Relaxed surfaces of Ca2VO4 (Pbam)

Miller indices refer to the conventional cell with roughly a = 5.6 Å, b = 9.3 Å, c = 3.2 Å. A slab's termination, or an adsorbate's site, needn't be the most stable one. Unless it was free, the lattice is the bulk crystal's, which may come from another functional.

A (201) slab (20 Ca, 40 O and 10 V atoms, net moment 10 μB), relaxed in r2SCAN:
70
Lattice="8.5215 0 0 0 9.2182 0 0 0 24.9104" pbc="T T F"
Ca 2.332 1.775 7.586
O 4.572 1.757 7.645
Ca 6.592 2.834 7.586
O 0.311 2.852 7.645
O 6.853 0.451 8.304
O 2.592 4.158 8.304
O 7.135 4.919 8.423
O 2.874 8.909 8.423
V 5.005 0.165 8.498
V 0.744 4.444 8.498
O 0.996 6.229 8.516
O 5.257 7.599 8.516
Ca 3.268 6.514 8.594
Ca 7.529 7.313 8.594
Ca 8.33 1.537 9.662
Ca 4.069 3.072 9.662
O 2.122 1.753 9.866
O 6.383 2.856 9.866
O 4.585 0.473 10.27
O 0.324 4.136 10.27
V 6.74 4.61 10.322
V 2.48 9.217 10.322
O 4.845 5.09 10.476
O 0.585 8.737 10.476
O 7.279 6.336 10.751
O 3.018 7.491 10.751
Ca 1.053 6.332 10.973
Ca 5.314 7.495 10.973
Ca 5.944 1.666 11.801
Ca 1.684 2.943 11.801
O 8.249 1.712 11.961
O 3.988 2.897 11.961
O 2.169 0.456 12.341
O 6.43 4.153 12.341
V 0.176 0 12.455
V 4.437 4.609 12.455
O 2.444 5.065 12.57
O 6.705 8.762 12.57
O 4.886 6.321 12.95
O 0.625 7.506 12.95
Ca 7.19 6.276 13.109
Ca 2.93 7.552 13.109
Ca 3.56 1.723 13.937
Ca 7.821 2.886 13.937
O 5.856 1.727 14.16
O 1.595 2.882 14.16
O 8.289 0.481 14.435
O 4.029 4.128 14.435
V 6.394 0.001 14.588
V 2.134 4.608 14.588
O 0.028 5.082 14.641
O 4.289 8.745 14.641
O 2.491 6.362 15.045
O 6.752 7.465 15.045
Ca 4.805 6.147 15.249
Ca 0.544 7.681 15.249
Ca 1.345 1.905 16.317
Ca 5.606 2.704 16.317
O 3.617 1.62 16.394
O 7.878 2.99 16.394
V 8.13 4.774 16.413
V 3.869 9.053 16.413
O 6 0.309 16.488
O 1.739 4.3 16.488
O 6.282 5.06 16.607
O 2.021 8.767 16.607
O 0.041 6.366 17.265
Ca 2.282 6.384 17.325
Ca 6.542 7.444 17.325
O 4.302 7.462 17.265

A (111) slab (16 Ca, 32 O and 8 V atoms, net moment 8 μB), relaxed in r2SCAN:
56
Lattice="6.4914 0 0 1.565 9.6273 0 0 0 24.7657" pbc="T T F"
O 1.077 2.335 7.499
O 3.728 3.547 7.508
Ca 1.998 7.115 7.692
Ca 5.376 2.054 8.018
O 7.645 9.106 8.028
O 6.307 6.836 8.073
V 2.161 3.423 8.308
O 3.653 0.515 8.461
Ca 4.595 5.409 8.559
V 5.977 8.555 8.635
Ca 1.432 0.468 8.959
O 2.258 5.212 8.955
O 3.797 7.745 9.013
O 5.989 3.899 9.463
O 2.212 2.653 9.986
O 6.086 1.328 10.21
Ca 7.006 6.029 10.294
O 6.061 8.325 10.45
Ca 3.806 1.189 10.803
O 4.783 5.974 10.904
V 4.008 7.621 10.942
V 6.382 2.945 10.99
Ca 2.984 4.516 11.23
O 3.599 9.387 11.222
O 2.316 6.971 11.514
Ca 7.839 9.169 11.716
O 4.752 3.077 11.891
O 0.758 4.329 11.853
O 4.4 0.493 12.913
O 0.406 1.745 12.875
Ca 5.375 5.28 13.05
O 4.406 7.479 13.251
Ca 2.174 0.306 13.536
O 3.124 5.062 13.544
V 5.267 1.877 13.776
V 2.714 6.829 13.823
O 1.94 8.476 13.862
Ca 1.352 3.633 13.963
O 7.153 6.124 14.315
Ca 6.208 8.42 14.472
O 5.563 3.494 14.555
O 2.945 2.17 14.78
O 5.66 0.924 15.303
Ca 3.726 4.354 15.807
O 2.926 6.705 15.753
O 4.465 9.238 15.811
V 7.237 5.894 16.131
Ca 2.128 9.04 16.207
O 1.505 4.308 16.305
V 2.997 1.4 16.458
Ca 6.274 2.768 16.747
O 5.569 5.343 16.738
O 6.907 7.614 16.693
Ca 4.725 7.335 17.074
O 1.43 1.275 17.257
O 4.081 2.487 17.266

A (101) slab (16 Ca, 32 O and 8 V atoms, net moment 8 μB), relaxed in r2SCAN:
56
Lattice="6.4914 0 0 0 9.2182 0 0 0 26.3095" pbc="T T F"
O 1.034 3.087 7.847
O 3.621 4.165 7.945
Ca 4.431 6.125 8.034
Ca 5.349 2.842 8.386
V 1.872 4.471 8.476
O 2.238 6.318 8.457
O 6.074 0.445 9.061
O 6.258 5.188 9.114
O 3.634 1.571 9.3
Ca 0.574 7.53 9.392
Ca 1.419 1.629 9.761
O 4.712 7.54 9.826
V 4.479 0.147 9.894
O 1.984 4.153 10.302
O 2.176 8.7 10.6
O 6.045 2.917 10.665
Ca 2.961 6.354 10.823
V 0.001 4.675 10.955
Ca 3.785 3.02 11.244
O 0.745 6.307 11.413
O 4.542 0.432 11.695
O 4.772 5.126 11.723
O 2.038 1.709 12.098
Ca 5.438 7.5 12.234
V 2.429 9.155 12.418
Ca 6.261 1.687 12.647
O 3.208 7.536 12.852
O 0.383 4.135 13.115
O 0.747 8.744 13.195
O 4.413 2.927 13.458
Ca 1.359 6.296 13.662
V 5.192 4.546 13.891
Ca 2.183 2.891 14.076
O 5.583 6.318 14.212
O 2.849 0.517 14.586
O 3.079 5.041 14.614
O 0.384 1.698 14.897
Ca 3.836 7.629 15.065
V 1.128 0.066 15.354
Ca 4.66 1.745 15.487
O 1.576 7.526 15.645
O 5.444 4.091 15.709
O 5.637 8.762 16.008
V 3.142 4.756 16.415
O 2.909 2.931 16.483
Ca 6.202 6.238 16.549
Ca 0.556 2.921 16.918
O 3.987 6.18 17.009
O 1.363 0.578 17.195
O 1.547 5.054 17.248
V 5.749 9.08 17.834
O 5.383 1.709 17.853
Ca 2.272 7.451 17.924
Ca 3.19 1.516 18.275
O 4 8.774 18.365
O 0.096 7.696 18.463

A (011) slab (16 Ca, 32 O and 8 V atoms, net moment 8 μB), relaxed in r2SCAN:
56
Lattice="5.655 0 0 0 9.7537 0 0 0 26.6786" pbc="T T F"
O 2.144 2.455 7.441
Ca 2.324 7.328 7.529
O 4.246 8.385 8.032
O 1.313 9.216 8.314
V 2.794 3.726 8.442
O 3.327 5.428 8.352
Ca 3.258 0.656 8.53
Ca 0.532 1.745 8.933
O 0.806 6.681 8.932
O 4.253 2.9 9.126
V 5.527 8.3 9.204
O 1.555 3.766 9.792
Ca 5.212 5.051 9.856
O 4.965 0.187 10.065
O 2.181 1.269 10.505
Ca 2.379 6.179 10.511
O 4.5 7.279 10.785
O 1.335 8.125 11.345
V 2.77 2.753 11.381
O 3.54 4.393 11.547
Ca 3.324 9.284 11.579
Ca 0.451 0.682 12.016
O 0.677 5.546 11.972
V 0.053 7.234 12.341
O 4.044 1.86 12.479
O 1.548 2.756 12.762
Ca 5.175 3.864 13.088
O 4.952 8.722 13.117
O 2.124 0.18 13.562
Ca 2.347 5.038 13.59
O 4.376 6.145 13.917
O 1.217 7.042 14.2
V 2.88 1.668 14.338
O 3.504 3.355 14.707
Ca 3.278 8.22 14.663
O 0.712 4.509 15.132
Ca 0.497 9.372 15.099
O 4.163 0.777 15.334
V 5.598 6.149 15.297
O 1.673 1.622 15.894
Ca 5.206 2.723 16.167
O 5.008 7.633 16.173
O 2.138 8.715 16.614
Ca 2.384 3.851 16.822
O 4.382 5.136 16.886
V 2.699 0.601 17.475
O 1.426 6.002 17.552
O 3.634 2.22 17.746
Ca 3.36 7.157 17.746
Ca 0.431 8.246 18.148
V 5.622 5.176 18.237
O 0.499 3.473 18.326
O 4.14 9.439 18.365
O 1.418 0.516 18.647
Ca 5.151 1.573 19.149
O 4.972 6.447 19.238
